Relaxed structures from a DFT study of these cases:
- cleavage on the (110) plane of CoSi2 (Fm-3m); fluorite-type structure
- the (110) surface of CoSi2 (Fm-3m); fluorite-type structure, cut between atomic planes 1.88 Å apart, with Co and Si outermost on both sides

They can include metastable forms, forms that only their symmetry keeps from distorting, and reference structures, such as a clean host or a free molecule. Many lattices were held, and may come from another functional. Learned potentials proposed many of the starting structures, and made any amorphous part.

A slab (9 Co and 18 Si atoms), relaxed in r2SCAN with the first 6 atoms held:
27
Lattice="3.7567 0 0 0 5.3127 0 0 0 29.4" pbc="T T F"
Si 0 1.328 13.763
Co 1.878 2.656 13.763
Si 0 3.985 13.763
Co 0 0 15.642
Si 1.878 1.328 15.642
Si 1.878 3.985 15.642
Co 1.878 2.656 6.554
Co 0 0 8.071
Si 1.878 1.313 8.193
Si 1.878 4 8.193
Si 0 1.319 9.98
Co 1.878 2.656 10.043
Si 0 3.994 9.98
Co 0 0 11.865
Si 1.878 1.32 11.899
Si 1.878 3.993 11.899
Si 0 1.323 17.526
Co 1.878 2.656 17.511
Si 0 3.99 17.526
Co 0 0 19.431
Si 1.878 1.322 19.37
Si 1.878 3.99 19.37
Co 1.878 2.656 21.216
Si 0 1.314 21.307
Si 0 3.999 21.307
Si 1.878 1.326 23.105
Si 1.878 3.987 23.105

A slab (9 Co and 18 Si atoms), relaxed in r2SCAN with the first 6 atoms held:
27
Lattice="3.7567 0 0 0 5.3127 0 0 0 29.4" pbc="T T F"
Si 3.756 1.328 13.763
Co 1.878 2.656 13.763
Si 3.756 3.984 13.763
Co 3.756 0 15.642
Si 1.878 1.328 15.642
Si 1.878 3.984 15.642
Si 1.878 1.344 7.962
Si 1.878 3.967 7.962
Co 3.756 0 8.073
Co 3.756 2.656 8.214
Si 3.756 1.277 10.04
Co 1.878 2.656 9.97
Si 3.756 4.035 10.04
Co 3.756 0 11.886
Si 1.878 1.346 11.88
Si 1.878 3.966 11.88
Si 3.756 1.324 17.526
Co 1.878 2.656 17.51
Si 3.756 3.988 17.526
Co 3.756 0 19.43
Si 1.878 1.321 19.37
Si 1.878 3.991 19.37
Co 1.878 2.656 21.211
Si 3.756 1.314 21.306
Si 3.756 3.998 21.306
Si 1.878 1.331 23.108
Si 1.878 3.981 23.108

A slab (9 Co and 18 Si atoms), relaxed in r2SCAN with the first 9 atoms held:
27
Lattice="3.7567 0 0 0 5.3127 0 0 0 27.5" pbc="T T F"
Co 0 0 11.885
Si 1.879 1.329 11.885
Si 1.879 3.985 11.885
Si 0 1.329 13.764
Co 1.879 2.657 13.764
Si 0 3.985 13.764
Co 0 0 15.642
Si 1.879 1.329 15.642
Si 1.879 3.985 15.642
Co 1.884 2.657 6.23
Si 0.006 1.341 6.329
Si 0.006 3.973 6.329
Co 0.005 0 8.146
Si 1.883 1.338 8.116
Si 1.883 3.976 8.116
Si 0.003 1.335 10.023
Co 1.882 2.657 9.995
Si 0.003 3.978 10.023
Si 3.754 1.335 17.504
Co 1.875 2.657 17.532
Si 3.754 3.978 17.504
Co 3.752 0 19.381
Si 1.874 1.338 19.411
Si 1.874 3.976 19.411
Si 3.752 1.341 21.199
Si 3.752 3.973 21.199
Co 1.874 2.657 21.297

A slab (18 Co and 36 Si atoms), relaxed in r2SCAN with the first 18 atoms held:
54
Lattice="3.7567 0 0 0 10.6255 0 0 0 27.5" pbc="T T F"
Co 0 0 11.885
Si 1.878 1.328 11.885
Si 1.878 3.985 11.885
Co 0 5.313 11.885
Si 1.878 6.641 11.885
Si 1.878 9.297 11.885
Si 0 1.328 13.763
Co 1.878 2.656 13.763
Si 0 3.985 13.763
Si 0 6.641 13.763
Co 1.878 7.969 13.763
Si 0 9.297 13.763
Co 0 0 15.642
Si 1.878 1.328 15.642
Si 1.878 3.985 15.642
Co 0 5.313 15.642
Si 1.878 6.641 15.642
Si 1.878 9.297 15.642
Co 1.878 2.656 6.238
Co 1.878 7.969 6.238
Si 0 1.346 6.327
Si 0 3.967 6.327
Si 0 6.658 6.327
Si 0 9.28 6.327
Co 0 0 8.147
Si 1.878 1.336 8.114
Si 1.878 3.977 8.114
Co 0 5.313 8.147
Si 1.878 6.649 8.114
Si 1.878 9.29 8.114
Si 0 1.336 10.02
Co 1.878 2.656 9.996
Si 0 3.976 10.02
Si 0 6.649 10.02
Co 1.878 7.969 9.996
Si 0 9.289 10.02
Si 0 1.336 17.507
Co 1.878 2.656 17.53
Si 0 3.976 17.507
Si 0 6.649 17.507
Co 1.878 7.969 17.53
Si 0 9.289 17.507
Co 0 0 19.38
Si 1.878 1.336 19.412
Si 1.878 3.977 19.412
Co 0 5.313 19.38
Si 1.878 6.649 19.412
Si 1.878 9.29 19.412
Si 0 1.346 21.199
Si 0 3.967 21.199
Si 0 6.658 21.199
Si 0 9.28 21.199
Co 1.878 2.656 21.289
Co 1.878 7.969 21.289

A slab (18 Co and 36 Si atoms), relaxed in r2SCAN with the first 18 atoms held:
54
Lattice="3.7567 0 0 0 10.6255 0 0 0 27.5" pbc="T T F"
Co 0 0 11.885
Si 1.879 1.328 11.885
Si 1.879 3.984 11.885
Co 0 5.312 11.885
Si 1.879 6.641 11.885
Si 1.879 9.297 11.885
Si 0 1.328 13.763
Co 1.879 2.656 13.763
Si 0 3.984 13.763
Si 0 6.641 13.763
Co 1.879 7.969 13.763
Si 0 9.297 13.763
Co 0 0 15.641
Si 1.879 1.328 15.641
Si 1.879 3.984 15.641
Co 0 5.312 15.641
Si 1.879 6.641 15.641
Si 1.879 9.297 15.641
Co 1.879 2.626 6.234
Co 1.879 7.999 6.234
Si 0 1.261 6.308
Si 0 3.898 6.332
Si 0 6.727 6.332
Si 0 9.364 6.308
Si 1.879 1.328 8.123
Si 1.879 3.973 8.098
Co 0 5.312 8.093
Si 1.879 6.652 8.098
Si 1.879 9.297 8.123
Co 0 0 8.214
Si 0 1.364 10.034
Co 1.879 2.677 9.993
Si 0 3.995 10.004
Si 0 6.63 10.004
Co 1.879 7.948 9.993
Si 0 9.261 10.034
Si 0 1.317 17.522
Co 1.879 2.635 17.532
Si 0 3.948 17.492
Si 0 6.676 17.492
Co 1.879 7.99 17.532
Si 0 9.308 17.522
Co 0 5.312 19.311
Co 0 0 19.433
Si 1.879 1.339 19.428
Si 1.879 3.984 19.403
Si 1.879 6.641 19.403
Si 1.879 9.286 19.428
Si 0 1.414 21.194
Si 0 4.051 21.218
Si 0 6.574 21.218
Si 0 9.211 21.194
Co 1.879 2.686 21.292
Co 1.879 7.938 21.292
